Relaxed crystal structures

SrYO (C2/m), relaxed in r2SCAN+rVV10:
{"group": "C2/m", "cell": {"a": 24.987, "b": 3.972, "c": 7.841, "beta": 91.97}, "sites": [["Sr", "4i", 0.0671, 0, 0.3577], ["Sr", "4i", 0.4245, 0, 0.1381], ["Y", "4i", 0.2078, 0, 0.1193], ["Y", "4i", 0.2089, 0, 0.6216], ["O", "4i", 0.25, 0, 0.374], ["O", "4i", 0.251, 0, 0.8763]]}

Pd4Cu5Al (P-1), relaxed in r2SCAN+rVV10:
{"group": "P-1", "cell": {"a": 4.349, "b": 5.215, "c": 6.141, "alpha": 75.87, "beta": 73.72, "gamma": 80.55}, "sites": [["Pd", "2i", 0.1853, 0.7938, 0.6121], ["Pd", "2i", 0.383, 0.5995, 0.2002], ["Cu", "1a", 0, 0, 0], ["Cu", "2i", 0.2129, 0.2872, 0.603], ["Cu", "2i", 0.4108, 0.0893, 0.1961], ["Al", "1c", 0, 0.5, 0]]}

Pd4Cu5Al (R-3m), relaxed in r2SCAN+rVV10:
{"group": "R-3m", "cell": {"a": 4.176, "c": 25.578}, "sites": [["Al", "3a", 0, 0, 0], ["Pd", "6c", 0, 0, 0.1002], ["Cu", "6c", 0, 0, 0.1986], ["Pd", "6c", 0, 0, 0.301], ["Cu", "6c", 0, 0, 0.4039], ["Cu", "3b", 0, 0, 0.5]]}

Pd4Cu5Al (C2/m), no spin, relaxed in r2SCAN+rVV10:
{"group": "C2/m", "cell": {"a": 7.76, "b": 3.941, "c": 8.495, "beta": 97.26}, "sites": [["Al", "2a", 0, 0, 0], ["Pd", "4i", 0.0857, 0, 0.3043], ["Cu", "4i", 0.2095, 0, 0.5956], ["Pd", "4i", 0.3106, 0, 0.9024], ["Cu", "4i", 0.3884, 0, 0.2133], ["Cu", "2d", 0, 0.5, 0.5]]}

Sr3Pd3Sn (Cmcm), relaxed in r2SCAN+rVV10:
{"group": "Cmcm", "cell": {"a": 4.446, "b": 11.224, "c": 14.525}, "sites": [["Sr", "4c", 0, 0.0047, 0.25], ["Sr", "8f", 0, 0.2865, 0.1035], ["Pd", "4c", 0, 0.7052, 0.25], ["Pd", "8f", 0, 0.4257, 0.5911], ["Sn", "4a", 0, 0, 0]]}

RhPdPb4 (I422), relaxed in r2SCAN+rVV10:
{"group": "I422", "cell": {"a": 6.772, "c": 5.865}, "sites": [["Rh", "2a", 0, 0, 0], ["Pd", "2b", 0, 0, 0.5], ["Pb", "8j", 0.3359, 0.8359, 0.25]]}

RhPdPb4 (I422), relaxed in PBEsol:
{"group": "I422", "cell": {"a": 6.765, "c": 5.825}, "sites": [["Rh", "2a", 0, 0, 0], ["Pd", "2b", 0, 0, 0.5], ["Pb", "8j", 0.3359, 0.8359, 0.25]]}

Zr3O2 (R-3c), relaxed in r2SCAN+rVV10:
{"group": "R-3c", "cell": {"a": 5.589, "c": 15.821}, "sites": [["Zr", "18e", 0.3313, 0, 0.25], ["O", "12c", 0, 0, 0.1627]]}

Sc3CO2 (Immm), relaxed in r2SCAN+rVV10:
{"group": "Immm", "cell": {"a": 3.197, "b": 4.492, "c": 9.586}, "sites": [["Sc", "2a", 0, 0, 0], ["Sc", "4i", 0, 0, 0.3387], ["C", "2d", 0.5, 0, 0.5], ["O", "4j", 0.5, 0, 0.1668]]}

Zr3O2 (R-3m), relaxed in r2SCAN+rVV10:
{"group": "R-3m", "cell": {"a": 3.251, "c": 23.477}, "sites": [["Zr", "3a", 0, 0, 0], ["Zr", "6c", 0, 0, 0.2207], ["O", "6c", 0, 0, 0.3895]]}

Zr3O2 (P63/mmc), no spin, relaxed in r2SCAN+rVV10:
{"group": "P6_3/mmc", "cell": {"a": 3.195, "c": 16.249}, "sites": [["Zr", "2c", "1/3", "2/3", 0.25], ["Zr", "4f", "1/3", "2/3", 0.5756], ["O", "4e", 0, 0, 0.1647]]}
